Relaxed surfaces of Cu3HfS4 (Amm2)

Miller indices refer to the conventional cell with roughly a = 3.7 Å, b = 8.4 Å, c = 9.2 Å. A slab's termination, or an adsorbate's site, needn't be the most stable one. Unless it was free, the lattice is the bulk crystal's, which may come from another functional.

A (011) slab (12 Cu, 4 Hf and 16 S atoms), relaxed in RPBE with the first 16 atoms held:
32
Lattice="7.3789 0 0 3.4933 6.4996 0 0 0 27.6199" pbc="T T F"
Cu 5.678 1.189 11.201
Cu 3.735 4.438 11.201
S 9.089 3.228 11.439
S 7.146 6.478 11.439
S 0.063 0.038 12.06
S 5.499 3.288 12.06
Cu 9.06 3.211 13.81
Cu 7.117 6.46 13.81
Cu 5.424 3.242 14.37
Cu 10.86 6.492 14.37
S 3.455 2.066 14.656
S 8.892 5.315 14.656
S 7.244 2.125 15.277
S 5.301 5.375 15.277
Hf 2.038 1.218 16.561
Hf 7.474 4.468 16.561
Cu 8.692 2.991 8.115
S 2.999 1.585 8.198
S 8.252 5.141 8.198
S 6.772 1.843 8.903
S 4.808 5.08 8.979
Cu 4.679 2.8 9.056
Cu 10.118 6.046 9.056
Hf 1.631 0.944 10.21
Hf 7.039 4.239 10.21
Cu 6.277 1.547 17.534
S 4.243 0.331 17.584
S 2.067 3.441 17.769
Cu 3.967 4.577 18.059
S 0.56 0.314 18.528
S 5.978 3.595 18.528
Cu 6.098 5.851 18.767

A (011) slab with O added as an adsorbate (12 Cu, 4 Hf, 1 O and 16 S atoms), relaxed in RPBE with the first 23 atoms held:
33
Lattice="7.3789 0 0 3.4933 6.4996 0 0 0 27.6199" pbc="T T F"
Cu 6.098 5.851 7.603
S 0.56 0.314 7.842
S 5.978 3.595 7.842
Cu 3.967 4.577 8.311
S 2.067 3.441 8.601
S 4.243 0.331 8.786
Cu 6.277 1.547 8.836
Hf 2.038 1.218 9.809
Hf 7.474 4.468 9.809
S 7.244 2.125 11.093
S 5.301 5.375 11.093
S 3.455 2.066 11.713
S 8.892 5.315 11.713
Cu 5.424 3.242 12
Cu 10.86 6.492 12
Cu 9.06 3.211 12.56
Cu 7.117 6.46 12.56
S 0.063 0.038 14.309
S 5.499 3.288 14.309
S 9.089 3.228 14.931
S 7.146 6.478 14.931
Cu 5.678 1.189 15.169
Cu 3.735 4.438 15.169
Hf 1.689 0.954 16.096
Hf 6.992 4.195 16.228
S 4.717 5.08 17.279
Cu 10.147 6.304 17.371
O 2.739 1.435 17.67
S 6.959 2.044 17.727
S 8.23 5.401 18.068
Cu 5.002 3.067 18.252
Cu 8.653 3.405 18.818
S 3.107 2.182 19.117

A (011) slab with O added as an adsorbate (12 Cu, 4 Hf, 1 O and 16 S atoms), relaxed in RPBE with the first 25 atoms held:
33
Lattice="7.3789 0 0 3.4933 6.4996 0 0 0 27.6199" pbc="T T F"
S 2.999 1.585 6.948
Cu 8.692 2.991 6.865
S 8.252 5.141 6.948
S 6.772 1.843 7.653
S 4.808 5.08 7.729
Cu 4.679 2.8 7.806
Cu 10.118 6.046 7.806
Hf 1.631 0.944 8.96
Hf 7.039 4.239 8.96
Cu 5.678 1.189 9.951
Cu 3.735 4.438 9.951
S 9.089 3.228 10.189
S 7.146 6.478 10.189
S 0.063 0.038 10.81
S 5.499 3.288 10.81
Cu 9.06 3.211 12.56
Cu 7.117 6.46 12.56
Cu 5.424 3.242 13.12
Cu 10.86 6.492 13.12
S 3.455 2.066 13.406
S 8.892 5.315 13.406
S 7.244 2.125 14.027
S 5.301 5.375 14.027
Hf 2.038 1.218 15.311
Hf 7.474 4.468 15.311
O 8.982 3.235 15.974
Cu 4.447 4.746 16.248
S 4.43 0.217 16.294
Cu 6.397 1.518 16.317
S 3.029 3.157 16.902
S 0.742 0.323 17.321
S 6.166 3.591 17.369
Cu 6.321 5.876 17.602

A (011) slab with O added as an adsorbate (12 Cu, 4 Hf, 1 O and 16 S atoms), relaxed in RPBE with the first 23 atoms held:
33
Lattice="7.3789 0 0 3.4933 6.4996 0 0 0 27.6199" pbc="T T F"
Cu 6.098 5.851 7.603
S 0.56 0.314 7.842
S 5.978 3.595 7.842
Cu 3.967 4.577 8.311
S 2.067 3.441 8.601
S 4.243 0.331 8.786
Cu 6.277 1.547 8.836
Hf 2.038 1.218 9.809
Hf 7.474 4.468 9.809
S 7.244 2.125 11.093
S 5.301 5.375 11.093
S 3.455 2.066 11.713
S 8.892 5.315 11.713
Cu 5.424 3.242 12
Cu 10.86 6.492 12
Cu 9.06 3.211 12.56
Cu 7.117 6.46 12.56
S 0.063 0.038 14.309
S 5.499 3.288 14.309
S 9.089 3.228 14.931
S 7.146 6.478 14.931
Cu 5.678 1.189 15.169
Cu 3.735 4.438 15.169
Hf 1.622 0.971 16.173
Hf 7.06 4.219 16.173
O 5.481 5.482 16.924
S 6.745 1.827 17.448
Cu 4.585 2.501 17.351
Cu 9.809 6.104 17.351
S 4.13 4.675 17.621
S 2.867 1.469 18.337
S 8.087 5.079 18.337
Cu 8.736 3.017 18.398

A (011) slab (12 Cu, 4 Hf and 16 S atoms), relaxed in RPBE with the first 23 atoms held:
32
Lattice="7.3789 0 0 3.4933 6.4996 0 0 0 27.6199" pbc="T T F"
Cu 6.098 5.851 7.603
S 0.56 0.314 7.842
S 5.978 3.595 7.842
Cu 3.967 4.577 8.311
S 2.067 3.441 8.601
S 4.243 0.331 8.786
Cu 6.277 1.547 8.836
Hf 2.038 1.218 9.809
Hf 7.474 4.468 9.809
S 7.244 2.125 11.093
S 5.301 5.375 11.093
S 3.455 2.066 11.713
S 8.892 5.315 11.713
Cu 5.424 3.242 12
Cu 10.86 6.492 12
Cu 9.06 3.211 12.56
Cu 7.117 6.46 12.56
S 0.063 0.038 14.309
S 5.499 3.288 14.309
S 9.089 3.228 14.931
S 7.146 6.478 14.931
Cu 5.678 1.189 15.169
Cu 3.735 4.438 15.169
Hf 1.633 0.948 16.157
Hf 7.031 4.238 16.164
Cu 4.676 2.795 17.332
Cu 10.119 6.047 17.287
S 4.809 5.075 17.39
S 6.775 1.844 17.465
S 2.997 1.575 18.18
Cu 8.715 3.009 18.247
S 8.255 5.151 18.163

A (011) slab with CO added as an adsorbate (1 C, 12 Cu, 4 Hf, 1 O and 16 S atoms), relaxed in RPBE with the first 25 atoms held:
34
Lattice="7.3789 0 0 3.4933 6.4996 0 0 0 27.6199" pbc="T T F"
S 2.999 1.585 6.948
Cu 8.692 2.991 6.865
S 8.252 5.141 6.948
S 6.772 1.843 7.653
S 4.808 5.08 7.729
Cu 4.679 2.8 7.806
Cu 10.118 6.046 7.806
Hf 1.631 0.944 8.96
Hf 7.039 4.239 8.96
Cu 5.678 1.189 9.951
Cu 3.735 4.438 9.951
S 9.089 3.228 10.189
S 7.146 6.478 10.189
S 0.063 0.038 10.81
S 5.499 3.288 10.81
Cu 9.06 3.211 12.56
Cu 7.117 6.46 12.56
Cu 5.424 3.242 13.12
Cu 10.86 6.492 13.12
S 3.455 2.066 13.406
S 8.892 5.315 13.406
S 7.244 2.125 14.027
S 5.301 5.375 14.027
Hf 2.038 1.218 15.311
Hf 7.474 4.468 15.311
S 2.048 3.43 16.534
S 4.047 0.214 16.569
Cu 3.967 4.577 16.707
Cu 5.942 1.347 17.07
S 0.517 0.28 17.18
S 5.928 3.572 17.18
Cu 6.003 5.794 18.118
C 6.229 5.926 19.948
O 6.353 5.998 21.087

A (011) slab with CO added as an adsorbate (1 C, 12 Cu, 4 Hf, 1 O and 16 S atoms), relaxed in RPBE with the first 23 atoms held:
34
Lattice="7.3789 0 0 3.4933 6.4996 0 0 0 27.6199" pbc="T T F"
Cu 6.098 5.851 7.603
S 0.56 0.314 7.842
S 5.978 3.595 7.842
Cu 3.967 4.577 8.311
S 2.067 3.441 8.601
S 4.243 0.331 8.786
Cu 6.277 1.547 8.836
Hf 2.038 1.218 9.809
Hf 7.474 4.468 9.809
S 7.244 2.125 11.093
S 5.301 5.375 11.093
S 3.455 2.066 11.713
S 8.892 5.315 11.713
Cu 5.424 3.242 12
Cu 10.86 6.492 12
Cu 9.06 3.211 12.56
Cu 7.117 6.46 12.56
S 0.063 0.038 14.309
S 5.499 3.288 14.309
S 9.089 3.228 14.931
S 7.146 6.478 14.931
Cu 5.678 1.189 15.169
Cu 3.735 4.438 15.169
Hf 1.638 0.975 16.181
Hf 7.071 4.23 16.183
Cu 4.679 2.834 17.316
Cu 10.147 6.031 17.316
S 6.759 1.836 17.418
S 4.843 5.101 17.399
S 2.952 1.69 18.145
S 8.322 5.052 18.146
Cu 8.5 2.877 18.888
C 8.03 2.59 20.675
O 7.82 2.458 21.795

A (011) slab (12 Cu, 4 Hf and 16 S atoms), relaxed in RPBE with the first 25 atoms held:
32
Lattice="7.3789 0 0 3.4933 6.4996 0 0 0 27.6199" pbc="T T F"
S 2.999 1.585 6.948
Cu 8.692 2.991 6.865
S 8.252 5.141 6.948
S 6.772 1.843 7.653
S 4.808 5.08 7.729
Cu 4.679 2.8 7.806
Cu 10.118 6.046 7.806
Hf 1.631 0.944 8.96
Hf 7.039 4.239 8.96
Cu 5.678 1.189 9.951
Cu 3.735 4.438 9.951
S 9.089 3.228 10.189
S 7.146 6.478 10.189
S 0.063 0.038 10.81
S 5.499 3.288 10.81
Cu 9.06 3.211 12.56
Cu 7.117 6.46 12.56
Cu 5.424 3.242 13.12
Cu 10.86 6.492 13.12
S 3.455 2.066 13.406
S 8.892 5.315 13.406
S 7.244 2.125 14.027
S 5.301 5.375 14.027
Hf 2.038 1.218 15.311
Hf 7.474 4.468 15.311
S 4.123 0.259 16.502
S 2.003 3.403 16.578
Cu 3.892 4.532 16.831
S 0.499 0.274 17.22
Cu 5.956 1.355 17.174
S 5.914 3.56 17.22
Cu 5.97 5.774 17.645

A (011) slab (12 Cu, 4 Hf and 16 S atoms), relaxed in r2SCAN with the first 16 atoms held:
32
Lattice="7.2396 0 0 3.4096 6.3864 0 0 0 27.3744" pbc="T T F"
Cu 5.581 1.176 11.095
Cu 3.666 4.37 11.095
S 8.933 3.187 11.372
S 7.018 6.38 11.372
S 0.061 0.036 11.972
S 5.385 3.23 11.972
Cu 8.861 3.143 13.687
Cu 6.946 6.336 13.687
Cu 5.314 3.187 14.229
Cu 10.639 6.38 14.229
S 3.392 2.034 14.499
S 8.716 5.227 14.499
S 7.09 2.081 15.107
S 5.175 5.274 15.107
Hf 1.995 1.196 16.38
Hf 7.319 4.39 16.38
Cu 8.484 2.917 8.087
S 2.945 1.576 8.155
S 8.102 5.049 8.155
S 6.623 1.801 8.865
S 4.693 4.985 8.937
Cu 4.587 2.75 9.044
Cu 9.911 5.944 9.044
Hf 1.611 0.932 10.153
Hf 6.906 4.175 10.153
Cu 6.152 1.518 17.292
S 4.168 0.329 17.41
S 2.04 3.394 17.571
Cu 3.913 4.517 17.72
S 0.527 0.305 18.308
S 5.842 3.515 18.308
Cu 5.947 5.738 18.545

A (011) slab (12 Cu, 4 Hf and 16 S atoms), relaxed in r2SCAN with the first 17 atoms held:
32
Lattice="7.2396 0 0 3.4096 6.3864 0 0 0 27.3744" pbc="T T F"
Cu 5.947 5.738 7.579
S 0.527 0.305 7.817
S 5.842 3.515 7.817
Cu 3.913 4.517 8.404
S 2.04 3.394 8.554
S 4.168 0.329 8.714
Cu 6.152 1.518 8.832
Hf 1.995 1.196 9.744
Hf 7.319 4.39 9.744
S 7.09 2.081 11.018
S 5.175 5.274 11.018
S 3.392 2.034 11.625
S 8.716 5.227 11.625
Cu 5.314 3.187 11.896
Cu 10.639 6.38 11.896
Cu 8.861 3.143 12.437
Cu 6.946 6.336 12.437
S 0.059 0.025 14.16
S 5.375 3.234 14.16
S 8.914 3.175 14.736
S 7.024 6.383 14.733
Cu 5.579 1.175 15.031
Cu 3.644 4.356 15.097
Hf 1.614 0.929 15.963
Hf 6.904 4.179 15.963
Cu 4.591 2.752 17.08
Cu 9.914 5.947 17.08
S 4.701 4.99 17.202
S 6.626 1.803 17.262
S 2.948 1.575 17.963
Cu 8.489 2.92 18.027
S 8.103 5.052 17.963

A (011) slab with OH added as an adsorbate (12 Cu, 1 H, 4 Hf, 1 O and 16 S atoms), relaxed in r2SCAN with the first 17 atoms held:
34
Lattice="7.2396 0 0 3.4096 6.3864 0 0 0 27.3744" pbc="T T F"
Cu 5.947 5.738 7.579
S 0.527 0.305 7.817
S 5.842 3.515 7.817
Cu 3.913 4.517 8.404
S 2.04 3.394 8.554
S 4.168 0.329 8.714
Cu 6.152 1.518 8.832
Hf 1.995 1.196 9.744
Hf 7.319 4.39 9.744
S 7.09 2.081 11.018
S 5.175 5.274 11.018
S 3.392 2.034 11.625
S 8.716 5.227 11.625
Cu 5.314 3.187 11.896
Cu 10.639 6.38 11.896
Cu 8.861 3.143 12.437
Cu 6.946 6.336 12.437
S 5.329 3.207 14.132
S 0.085 0.027 14.171
S 7.075 6.339 14.747
S 8.952 3.218 14.816
Cu 5.603 1.171 15.079
Cu 3.696 4.393 15.209
Hf 1.658 0.9 15.885
Hf 6.774 4.058 15.86
Cu 4.577 2.79 17.191
Cu 10.081 6 17.19
S 6.603 1.816 17.288
S 4.827 5.007 17.291
S 8.301 4.952 17.914
S 2.963 1.543 17.97
Cu 8.459 2.807 18.057
H 7.073 6.304 19.042
O 7.606 5.51 19.299

A (011) slab (12 Cu, 4 Hf and 16 S atoms), relaxed in r2SCAN with the first 17 atoms held:
32
Lattice="7.2396 0 0 3.4096 6.3864 0 0 0 27.3744" pbc="T T F"
Cu 8.484 2.917 6.837
S 2.945 1.576 6.905
S 8.102 5.049 6.905
S 6.623 1.801 7.615
S 4.693 4.985 7.687
Cu 4.587 2.75 7.794
Cu 9.911 5.944 7.794
Hf 1.611 0.932 8.903
Hf 6.906 4.175 8.903
Cu 5.581 1.176 9.845
Cu 3.666 4.37 9.845
S 8.933 3.187 10.122
S 7.018 6.38 10.122
S 0.061 0.036 10.722
S 5.385 3.23 10.722
Cu 8.861 3.143 12.437
Cu 6.946 6.336 12.437
Cu 5.307 3.222 12.993
Cu 3.426 6.359 12.992
S 3.392 2.053 13.235
S 8.733 5.219 13.236
S 5.271 5.333 13.787
S 7.066 2.067 13.885
Hf 7.353 4.38 15.149
Hf 2.002 1.233 15.15
Cu 6.158 1.523 16.046
S 4.185 0.34 16.154
S 2.065 3.411 16.347
Cu 3.929 4.527 16.55
S 0.547 0.321 17.064
S 5.865 3.526 17.065
Cu 5.97 5.752 17.289

A (011) slab with O2H added as an adsorbate (12 Cu, 1 H, 4 Hf, 2 O and 16 S atoms), relaxed in r2SCAN with the first 17 atoms held:
35
Lattice="7.2396 0 0 3.4096 6.3864 0 0 0 27.3744" pbc="T T F"
Cu 8.484 2.917 6.837
S 2.945 1.576 6.905
S 8.102 5.049 6.905
S 6.623 1.801 7.615
S 4.693 4.985 7.687
Cu 4.587 2.75 7.794
Cu 9.911 5.944 7.794
Hf 1.611 0.932 8.903
Hf 6.906 4.175 8.903
Cu 5.581 1.176 9.845
Cu 3.666 4.37 9.845
S 8.933 3.187 10.122
S 7.018 6.38 10.122
S 0.061 0.036 10.722
S 5.385 3.23 10.722
Cu 8.861 3.143 12.437
Cu 6.946 6.336 12.437
Cu 0.016 0 13.007
Cu 5.33 3.189 13.009
S 3.408 2.054 13.231
S 8.748 5.237 13.229
S 7.179 2.128 13.759
S 5.269 5.323 13.755
Hf 1.971 1.198 15.138
Hf 7.345 4.367 15.128
S 4.086 0.295 16.118
S 2.041 3.386 16.347
Cu 3.928 4.476 16.665
S 0.528 0.28 17.036
S 5.841 3.379 16.953
Cu 5.981 5.699 17.465
Cu 5.672 1.2 17.558
O 5.201 0.16 19.055
O 7.349 5.853 19.101
H 7.636 4.978 19.403

A (011) slab with O2H added as an adsorbate (12 Cu, 1 H, 4 Hf, 2 O and 16 S atoms), relaxed in r2SCAN with the first 17 atoms held:
35
Lattice="7.2396 0 0 3.4096 6.3864 0 0 0 27.3744" pbc="T T F"
Cu 8.484 2.917 6.837
S 2.945 1.576 6.905
S 8.102 5.049 6.905
S 6.623 1.801 7.615
S 4.693 4.985 7.687
Cu 4.587 2.75 7.794
Cu 9.911 5.944 7.794
Hf 1.611 0.932 8.903
Hf 6.906 4.175 8.903
Cu 5.581 1.176 9.845
Cu 3.666 4.37 9.845
S 8.933 3.187 10.122
S 7.018 6.38 10.122
S 0.061 0.036 10.722
S 5.385 3.23 10.722
Cu 8.861 3.143 12.437
Cu 6.946 6.336 12.437
Cu 5.333 3.187 12.989
Cu 3.424 6.346 12.987
S 3.392 2.033 13.203
S 8.71 5.221 13.234
S 7.081 2.044 13.946
S 5.231 5.279 13.888
Hf 2.087 1.226 15.192
Hf 7.423 4.33 15.213
Cu 6.166 1.587 16.143
Cu 4.197 4.669 16.081
S 4.207 0.324 16.22
S 2.261 3.48 16.233
S 0.62 0.325 17.032
S 5.945 3.615 17.091
Cu 6.107 6.127 17.767
H 5.604 4.031 19.433
O 5.876 5.878 19.564
O 5.281 4.736 20.033

A (011) slab with O2H added as an adsorbate (12 Cu, 1 H, 4 Hf, 2 O and 16 S atoms), relaxed in r2SCAN with the first 17 atoms held:
35
Lattice="7.2396 0 0 3.4096 6.3864 0 0 0 27.3744" pbc="T T F"
Cu 5.947 5.738 7.579
S 0.527 0.305 7.817
S 5.842 3.515 7.817
Cu 3.913 4.517 8.404
S 2.04 3.394 8.554
S 4.168 0.329 8.714
Cu 6.152 1.518 8.832
Hf 1.995 1.196 9.744
Hf 7.319 4.39 9.744
S 7.09 2.081 11.018
S 5.175 5.274 11.018
S 3.392 2.034 11.625
S 8.716 5.227 11.625
Cu 5.314 3.187 11.896
Cu 10.639 6.38 11.896
Cu 8.861 3.143 12.437
Cu 6.946 6.336 12.437
S 7.251 0.03 14.147
S 5.39 3.261 14.139
S 1.706 3.156 14.75
S 7.033 6.359 14.76
Cu 5.551 1.211 15.044
Cu 3.65 4.379 15.086
Hf 1.555 0.851 15.929
Hf 6.936 4.106 15.958
Cu 4.534 2.733 17.036
S 6.585 1.784 17.149
S 4.731 4.962 17.17
S 2.877 1.64 17.936
Cu 10.113 6.036 17.875
S 8.279 4.837 17.962
Cu 8.357 2.801 18.69
O 0.377 0.32 19.771
H 4.606 6.244 20.005
O 7.938 1.668 20.075

A (011) slab (12 Cu, 4 Hf and 16 S atoms), relaxed in r2SCAN with the first 17 atoms held:
32
Lattice="7.2396 0 0 3.4096 6.3864 0 0 0 27.3744" pbc="T T F"
Cu 8.484 2.917 6.837
S 2.945 1.576 6.905
S 8.102 5.049 6.905
S 6.623 1.801 7.615
S 4.693 4.985 7.687
Cu 4.587 2.75 7.794
Cu 9.911 5.944 7.794
Hf 1.611 0.932 8.903
Hf 6.906 4.175 8.903
Cu 5.581 1.176 9.845
Cu 3.666 4.37 9.845
S 8.933 3.187 10.122
S 7.018 6.38 10.122
S 0.061 0.036 10.722
S 5.385 3.23 10.722
Cu 8.861 3.143 12.437
Cu 6.946 6.336 12.437
Cu 0.018 0 12.988
Cu 5.332 3.209 12.987
S 3.427 2.059 13.261
S 8.756 5.247 13.261
S 7.155 2.121 13.724
S 5.264 5.328 13.726
Hf 1.945 1.208 15.047
Hf 7.306 4.339 15.046
S 3.97 0.209 16.289
S 1.872 3.294 16.409
Cu 3.722 4.406 16.548
S 0.394 0.217 16.888
Cu 5.761 1.282 16.896
S 5.697 3.435 16.88
Cu 5.73 5.603 17.321
